Relaxed structures from a DFT study of interstitial Ta at the 30° Shockley partial in Si (Fd-3m)

They can include metastable forms and reference structures, such as a clean host or a free molecule. Learned potentials proposed many of the starting structures, and made any amorphous part.

The defect in the perfect supercell (Si576Ta, charge +2, net moment 3 μB), relaxed in r2SCAN:
577
Lattice="20.0042 -18.8602 0 20.0042 18.8602 0 0 0 15.3993" pbc="T T T"
Si 20.003 -16.501 0
Si 22.227 -15.717 0.001
Si 15.558 -13.357 0
Si 22.222 -13.361 0
Si 17.781 -12.572 0
Si 24.446 -12.576 0.003
Si 11.114 -10.215 0
Si 17.779 -10.216 0
Si 24.432 -10.219 0.003
Si 13.336 -9.43 0
Si 20.001 -9.429 0
Si 26.651 -9.419 0.027
Si 13.335 -7.074 0
Si 20 -7.072 0
Si 26.657 -7.064 0.002
Si 8.892 -6.288 0
Si 15.557 -6.288 0
Si 22.221 -6.284 0.001
Si 28.881 -6.276 0.025
Si 8.891 -3.931 0
Si 15.558 -3.931 0
Si 22.222 -3.927 0
Si 28.882 -3.918 0.001
Si 35.572 -3.918 0.008
Si 4.449 -3.144 0
Si 11.114 -3.147 0
Si 17.78 -3.145 0
Si 24.443 -3.139 0.001
Si 31.101 -3.127 0.026
Si 4.445 -0.787 0
Si 11.113 -0.79 0
Si 17.782 -0.788 0
Si 24.447 -0.782 0
Si 31.116 -0.767 0.003
Si 37.789 -0.78 0.001
Si 0.004 0.002 0
Si 6.668 -0.004 0
Si 13.336 -0.008 0
Si 20.003 -0.001 0
Si 26.668 0.004 0
Si 33.342 0.006 0.003
Si 13.337 2.349 0.001
Si 6.664 2.353 0.001
Si 20.006 2.356 0
Si 26.672 2.361 -0.001
Si 33.341 2.364 0
Si 8.889 3.131 0.001
Si 15.56 3.132 -0.001
Si 22.228 3.143 0
Si 28.894 3.146 0
Si 35.564 3.146 0.001
Si 8.884 5.489 0.008
Si 15.57 5.489 -0.001
Si 22.23 5.5 0
Si 28.895 5.503 -0.001
Si 24.452 6.287 0
Si 31.118 6.288 0
Si 11.087 8.606 0.044
Si 17.797 8.637 -0.001
Si 24.453 8.644 0
Si 20.016 9.433 -0.001
Si 26.675 9.43 0
Si 13.364 11.825 0.044
Si 20.013 11.789 0.001
Si 26.674 11.787 0
Si 22.234 12.576 0
Si 22.23 14.932 0
Si 17.792 15.723 0.001
Si 13.396 9.387 0.106
Si 18.893 -15.715 1.925
Si 18.891 -13.359 1.925
Si 25.555 -13.363 1.927
Si 14.448 -12.572 1.925
Si 21.113 -12.573 1.926
Si 14.447 -10.215 1.925
Si 21.109 -10.217 1.925
Si 27.774 -10.223 1.934
Si 10.003 -9.43 1.925
Si 16.669 -9.43 1.925
Si 23.33 -9.428 1.93
Si 29.99 -9.416 1.945
Si 10.002 -7.073 1.924
Si 16.668 -7.073 1.925
Si 23.331 -7.071 1.925
Si 29.996 -7.065 1.938
Si 12.225 -6.288 1.925
Si 18.89 -6.287 1.925
Si 25.551 -6.28 1.931
Si 32.211 -6.276 1.945
Si 5.558 -3.93 1.925
Si 12.225 -3.931 1.925
Si 18.891 -3.93 1.925
Si 25.554 -3.924 1.926
Si 32.233 -3.917 1.934
Si 7.78 -3.146 1.925
Si 14.447 -3.147 1.925
Si 21.112 -3.142 1.925
Si 27.774 -3.136 1.93
Si 34.456 -3.136 1.93
Si 1.113 -0.784 1.925
Si 7.778 -0.789 1.925
Si 14.448 -0.79 1.925
Si 21.114 -0.785 1.924
Si 27.78 -0.779 1.925
Si 34.454 -0.778 1.927
Si 3.336 0 1.925
Si 10.001 -0.007 1.925
Si 16.67 -0.005 1.924
Si 23.336 0.002 1.925
Si 30.002 0.008 1.93
Si 36.677 0.004 1.926
Si 9.999 2.35 1.927
Si 3.332 2.357 1.925
Si 16.673 2.353 1.925
Si 23.339 2.359 1.924
Si 30.006 2.365 1.925
Si 36.674 2.361 1.925
Si 5.555 3.14 1.926
Si 12.223 3.13 1.925
Si 18.894 3.14 1.924
Si 25.56 3.145 1.925
Si 32.229 3.147 1.926
Si 12.22 5.488 1.933
Si 18.898 5.497 1.925
Si 25.562 5.502 1.924
Si 32.229 5.504 1.925
Si 7.774 6.281 1.93
Si 14.448 6.251 1.925
Si 21.119 6.286 1.924
Si 27.784 6.288 1.925
Si 21.122 8.643 1.925
Si 27.785 8.645 1.924
Si 16.704 9.442 1.925
Si 23.343 9.431 1.924
Si 16.681 11.796 1.932
Si 23.342 11.788 1.925
Si 18.904 12.58 1.925
Si 25.564 12.573 1.925
Si 18.899 14.936 1.927
Si 21.122 15.72 1.925
Si 14.502 8.606 2.011
Si 20.003 -16.501 3.85
Si 15.558 -13.357 3.85
Si 22.223 -13.36 3.85
Si 17.781 -12.573 3.85
Si 11.114 -10.215 3.85
Si 17.779 -10.216 3.85
Si 13.336 -9.43 3.85
Si 13.336 -7.073 3.85
Si 20 -7.072 3.85
Si 8.892 -6.288 3.85
Si 15.558 -6.288 3.85
Si 8.891 -3.931 3.85
Si 15.558 -3.931 3.85
Si 22.223 -3.928 3.85
Si 4.448 -3.144 3.85
Si 11.114 -3.147 3.85
Si 17.78 -3.145 3.849
Si 4.445 -0.787 3.85
Si 11.113 -0.79 3.85
Si 17.782 -0.788 3.849
Si 24.447 -0.783 3.85
Si 0.003 0.002 3.85
Si 6.668 -0.003 3.85
Si 13.335 -0.006 3.85
Si 20.003 -0.001 3.849
Si 20.006 2.356 3.849
Si 26.672 2.361 3.85
Si 33.341 2.362 3.85
Si 15.559 3.132 3.85
Si 22.227 3.143 3.849
Si 22.23 5.5 3.849
Si 28.895 5.504 3.85
Si 17.786 6.283 3.849
Si 24.452 6.287 3.849
Si 31.118 6.288 3.85
Si 24.453 8.644 3.849
Si 20.015 9.433 3.85
Si 26.675 9.431 3.849
Si 26.674 11.787 3.849
Si 22.233 12.576 3.85
Si 22.23 14.932 3.85
Si 22.226 -15.717 3.85
Si 24.445 -12.575 3.851
Si 24.442 -10.218 3.851
Si 20 -9.429 3.851
Si 26.663 -9.427 3.855
Si 26.664 -7.071 3.852
Si 22.221 -6.285 3.851
Si 28.883 -6.278 3.859
Si 28.891 -3.922 3.852
Si 35.568 -3.922 3.853
Si 24.443 -3.139 3.851
Si 31.112 -3.135 3.854
Si 31.118 -0.778 3.851
Si 37.788 -0.781 3.85
Si 26.669 0.004 3.851
Si 33.341 0.005 3.851
Si 6.665 2.354 3.85
Si 13.336 2.351 3.851
Si 8.888 3.137 3.85
Si 28.894 3.147 3.851
Si 35.563 3.146 3.85
Si 8.885 5.493 3.853
Si 15.567 5.49 3.858
Si 11.107 6.28 3.852
Si 11.107 8.636 3.857
Si 17.795 8.64 3.857
Si 13.319 9.442 3.871
Si 13.342 11.797 3.857
Si 20.01 11.789 3.851
Si 15.563 12.582 3.852
Si 17.787 15.722 3.85
Si 18.893 -15.715 5.775
Si 18.891 -13.358 5.775
Si 25.556 -13.363 5.774
Si 14.448 -12.572 5.775
Si 21.113 -12.573 5.775
Si 14.447 -10.215 5.774
Si 21.111 -10.217 5.775
Si 27.776 -10.22 5.774
Si 10.003 -9.43 5.774
Si 16.669 -9.43 5.775
Si 23.332 -9.428 5.775
Si 29.995 -9.427 5.774
Si 10.003 -7.073 5.774
Si 16.668 -7.073 5.774
Si 23.332 -7.072 5.775
Si 30.003 -7.07 5.774
Si 12.225 -6.288 5.774
Si 18.89 -6.287 5.775
Si 25.552 -6.282 5.775
Si 32.222 -6.277 5.774
Si 5.558 -3.93 5.774
Si 12.224 -3.932 5.774
Si 18.89 -3.93 5.774
Si 25.556 -3.925 5.774
Si 32.23 -3.92 5.774
Si 7.781 -3.146 5.774
Si 14.447 -3.147 5.774
Si 21.112 -3.142 5.774
Si 27.777 -3.136 5.774
Si 34.453 -3.136 5.774
Si 1.112 -0.784 5.774
Si 7.779 -0.789 5.774
Si 14.447 -0.79 5.774
Si 21.114 -0.785 5.774
Si 27.782 -0.78 5.774
Si 34.454 -0.779 5.774
Si 3.335 0 5.774
Si 10.001 -0.005 5.774
Si 16.67 -0.006 5.774
Si 23.336 0.002 5.774
Si 30.003 0.005 5.774
Si 36.676 0.004 5.774
Si 3.332 2.356 5.775
Si 10 2.352 5.774
Si 16.674 2.351 5.774
Si 23.339 2.359 5.774
Si 30.006 2.362 5.774
Si 36.675 2.361 5.775
Si 5.554 3.14 5.774
Si 12.222 3.136 5.774
Si 18.894 3.14 5.774
Si 25.56 3.145 5.774
Si 32.229 3.146 5.775
Si 12.223 5.493 5.774
Si 18.898 5.498 5.774
Si 25.562 5.502 5.774
Si 32.229 5.503 5.774
Si 7.773 6.284 5.774
Si 14.444 6.281 5.774
Si 21.119 6.286 5.774
Si 27.784 6.288 5.774
Si 14.457 8.638 5.774
Si 21.123 8.643 5.774
Si 27.785 8.645 5.774
Si 16.675 9.436 5.774
Si 23.344 9.431 5.774
Si 16.677 11.792 5.774
Si 23.342 11.788 5.774
Si 18.899 12.578 5.774
Si 25.564 12.574 5.774
Si 18.897 14.935 5.774
Si 21.12 15.719 5.774
Si 20.003 -16.501 7.699
Si 22.226 -15.717 7.699
Si 15.558 -13.357 7.699
Si 22.223 -13.361 7.699
Si 17.781 -12.573 7.699
Si 24.445 -12.575 7.698
Si 11.114 -10.215 7.699
Si 17.779 -10.216 7.699
Si 24.442 -10.218 7.698
Si 13.336 -9.43 7.699
Si 20.001 -9.429 7.699
Si 26.663 -9.427 7.694
Si 13.336 -7.073 7.699
Si 20 -7.072 7.7
Si 26.664 -7.071 7.697
Si 8.892 -6.288 7.699
Si 15.558 -6.288 7.699
Si 22.221 -6.284 7.699
Si 28.883 -6.278 7.69
Si 8.891 -3.931 7.699
Si 15.558 -3.931 7.699
Si 22.223 -3.928 7.699
Si 28.891 -3.922 7.697
Si 35.568 -3.922 7.696
Si 4.448 -3.144 7.699
Si 11.114 -3.147 7.699
Si 17.78 -3.145 7.699
Si 24.443 -3.139 7.698
Si 31.112 -3.135 7.694
Si 4.445 -0.787 7.699
Si 11.113 -0.79 7.699
Si 17.782 -0.788 7.699
Si 24.447 -0.783 7.699
Si 31.118 -0.778 7.698
Si 37.788 -0.781 7.699
Si 0.003 0.002 7.699
Si 6.668 -0.003 7.699
Si 13.335 -0.006 7.699
Si 20.003 -0.001 7.699
Si 26.669 0.004 7.698
Si 33.341 0.005 7.698
Si 6.665 2.354 7.699
Si 13.336 2.351 7.697
Si 20.006 2.356 7.699
Si 26.672 2.361 7.699
Si 33.341 2.362 7.699
Si 8.888 3.137 7.698
Si 15.559 3.132 7.698
Si 22.228 3.143 7.699
Si 28.894 3.147 7.699
Si 35.564 3.146 7.699
Si 8.886 5.493 7.696
Si 15.567 5.49 7.69
Si 22.23 5.5 7.699
Si 28.896 5.504 7.699
Si 11.107 6.28 7.696
Si 17.786 6.283 7.699
Si 24.452 6.287 7.699
Si 31.118 6.288 7.699
Si 11.107 8.636 7.692
Si 17.795 8.64 7.69
Si 24.453 8.644 7.699
Si 13.319 9.442 7.678
Si 20.015 9.433 7.698
Si 26.675 9.431 7.699
Si 13.342 11.797 7.692
Si 20.01 11.789 7.697
Si 26.674 11.787 7.699
Si 15.563 12.582 7.696
Si 22.233 12.576 7.699
Si 22.23 14.932 7.699
Si 17.787 15.722 7.698
Si 14.502 8.606 9.538
Si 18.893 -15.715 9.624
Si 18.891 -13.359 9.624
Si 25.556 -13.363 9.622
Si 14.448 -12.572 9.624
Si 21.113 -12.573 9.624
Si 14.447 -10.215 9.624
Si 21.109 -10.217 9.624
Si 27.774 -10.223 9.615
Si 10.003 -9.43 9.624
Si 16.669 -9.43 9.624
Si 23.33 -9.428 9.62
Si 29.991 -9.416 9.604
Si 10.003 -7.073 9.624
Si 16.668 -7.073 9.624
Si 23.331 -7.071 9.624
Si 29.996 -7.065 9.61
Si 12.225 -6.289 9.624
Si 18.89 -6.287 9.624
Si 25.551 -6.28 9.619
Si 32.211 -6.276 9.604
Si 5.558 -3.93 9.624
Si 12.224 -3.932 9.624
Si 18.891 -3.93 9.624
Si 25.554 -3.924 9.623
Si 32.233 -3.917 9.615
Si 7.781 -3.146 9.624
Si 14.447 -3.147 9.624
Si 21.112 -3.142 9.624
Si 27.775 -3.136 9.618
Si 34.456 -3.136 9.619
Si 1.113 -0.784 9.624
Si 7.778 -0.789 9.624
Si 14.448 -0.79 9.623
Si 21.114 -0.785 9.624
Si 27.78 -0.779 9.624
Si 34.454 -0.779 9.622
Si 3.336 0 9.624
Si 10.001 -0.007 9.624
Si 16.67 -0.005 9.624
Si 23.336 0.002 9.624
Si 30.002 0.007 9.619
Si 36.678 0.004 9.623
Si 9.999 2.35 9.622
Si 3.332 2.357 9.624
Si 16.674 2.352 9.623
Si 23.339 2.359 9.624
Si 30.006 2.364 9.624
Si 36.675 2.361 9.624
Si 5.555 3.14 9.623
Si 12.223 3.131 9.623
Si 18.895 3.14 9.624
Si 25.56 3.145 9.624
Si 32.229 3.146 9.624
Si 12.22 5.488 9.616
Si 18.899 5.497 9.623
Si 25.562 5.502 9.624
Si 32.229 5.504 9.624
Si 7.775 6.281 9.619
Si 14.448 6.251 9.623
Si 21.12 6.286 9.624
Si 27.784 6.288 9.624
Si 21.122 8.643 9.623
Si 27.785 8.645 9.624
Si 16.705 9.441 9.623
Si 23.343 9.431 9.624
Si 16.681 11.796 9.616
Si 23.342 11.788 9.623
Si 18.905 12.58 9.623
Si 25.564 12.573 9.624
Si 18.899 14.936 9.622
Si 21.122 15.72 9.624
Si 13.396 9.388 11.443
Si 20.003 -16.501 11.549
Si 22.227 -15.717 11.549
Si 15.558 -13.357 11.549
Si 22.222 -13.361 11.549
Si 17.781 -12.572 11.549
Si 24.446 -12.576 11.546
Si 11.114 -10.216 11.549
Si 17.779 -10.216 11.549
Si 24.432 -10.219 11.547
Si 13.336 -9.431 11.549
Si 20.001 -9.429 11.549
Si 26.652 -9.419 11.523
Si 13.335 -7.073 11.549
Si 20 -7.072 11.549
Si 26.657 -7.064 11.548
Si 8.892 -6.288 11.549
Si 15.558 -6.288 11.549
Si 22.221 -6.284 11.549
Si 28.881 -6.276 11.524
Si 8.891 -3.931 11.549
Si 15.558 -3.931 11.549
Si 22.222 -3.927 11.549
Si 28.882 -3.918 11.547
Si 35.572 -3.918 11.541
Si 4.449 -3.144 11.549
Si 11.114 -3.147 11.549
Si 17.78 -3.145 11.549
Si 24.443 -3.139 11.548
Si 31.1 -3.127 11.523
Si 4.445 -0.787 11.549
Si 11.113 -0.791 11.549
Si 17.782 -0.788 11.549
Si 24.447 -0.782 11.549
Si 31.116 -0.768 11.546
Si 37.789 -0.78 11.548
Si 0.004 0.002 11.549
Si 6.668 -0.004 11.549
Si 13.336 -0.008 11.549
Si 20.003 -0.001 11.549
Si 26.668 0.004 11.548
Si 33.342 0.005 11.546
Si 13.337 2.349 11.547
Si 6.664 2.353 11.548
Si 20.006 2.356 11.548
Si 26.671 2.361 11.549
Si 33.341 2.363 11.549
Si 8.889 3.131 11.548
Si 15.56 3.131 11.549
Si 22.228 3.143 11.549
Si 28.894 3.146 11.549
Si 35.564 3.146 11.549
Si 8.884 5.489 11.541
Si 15.571 5.489 11.549
Si 22.23 5.5 11.549
Si 28.895 5.503 11.549
Si 17.789 6.281 11.55
Si 24.452 6.287 11.549
Si 31.118 6.288 11.549
Si 11.088 8.606 11.504
Si 17.797 8.637 11.549
Si 24.453 8.644 11.549
Si 20.016 9.433 11.549
Si 26.675 9.43 11.549
Si 13.364 11.825 11.504
Si 20.013 11.789 11.547
Si 26.674 11.787 11.549
Si 22.234 12.576 11.549
Si 22.23 14.932 11.549
Si 17.792 15.723 11.548
Si 11.114 6.256 11.553
Si 15.588 12.583 11.552
Si 18.895 -15.715 13.474
Si 18.891 -13.358 13.474
Si 25.546 -13.369 13.474
Si 14.447 -12.573 13.474
Si 21.114 -12.573 13.474
Si 27.678 -10.253 13.475
Si 14.447 -10.216 13.474
Si 21.11 -10.216 13.474
Si 29.882 -9.473 13.475
Si 10.003 -9.43 13.474
Si 16.669 -9.43 13.474
Si 23.332 -9.427 13.474
Si 10.002 -7.073 13.474
Si 16.668 -7.073 13.474
Si 23.33 -7.07 13.474
Si 29.952 -7.034 13.474
Si 12.225 -6.289 13.474
Si 18.89 -6.287 13.474
Si 25.551 -6.279 13.474
Si 32.228 -6.154 13.474
Si 5.558 -3.93 13.474
Si 12.224 -3.932 13.474
Si 18.89 -3.93 13.474
Si 25.552 -3.923 13.474
Si 32.229 -3.816 13.474
Si 7.781 -3.146 13.474
Si 14.447 -3.147 13.474
Si 21.112 -3.142 13.474
Si 27.774 -3.137 13.474
Si 34.484 -3.127 13.474
Si 1.113 -0.784 13.474
Si 7.778 -0.789 13.474
Si 14.448 -0.79 13.474
Si 21.114 -0.785 13.474
Si 27.779 -0.779 13.474
Si 34.456 -0.768 13.474
Si 3.336 -0.001 13.474
Si 10.002 -0.008 13.474
Si 16.67 -0.006 13.474
Si 23.336 0.002 13.474
Si 30.002 0.005 13.474
Si 36.682 0.007 13.474
Si 9.999 2.349 13.474
Si 3.33 2.355 13.474
Si 16.674 2.351 13.474
Si 23.338 2.359 13.474
Si 30.006 2.363 13.474
Si 36.675 2.364 13.474
Si 5.554 3.135 13.474
Si 12.224 3.124 13.474
Si 18.895 3.139 13.474
Si 25.56 3.145 13.474
Si 32.229 3.146 13.474
Si 12.225 5.48 13.474
Si 18.901 5.496 13.474
Si 25.562 5.502 13.474
Si 32.229 5.503 13.474
Si 7.776 6.252 13.474
Si 14.444 6.257 13.473
Si 21.121 6.286 13.474
Si 27.784 6.288 13.474
Si 14.499 8.608 13.473
Si 21.124 8.643 13.473
Si 27.785 8.645 13.474
Si 16.697 9.444 13.473
Si 23.345 9.431 13.474
Ta 12.223 10.218 13.474
Si 16.69 11.795 13.474
Si 23.343 11.788 13.474
Si 18.911 12.581 13.474
Si 25.565 12.573 13.474
Si 18.899 14.937 13.474
Si 21.122 15.72 13.474
Si 11.114 6.256 15.395
Si 17.789 6.282 15.397
Si 15.588 12.584 15.395
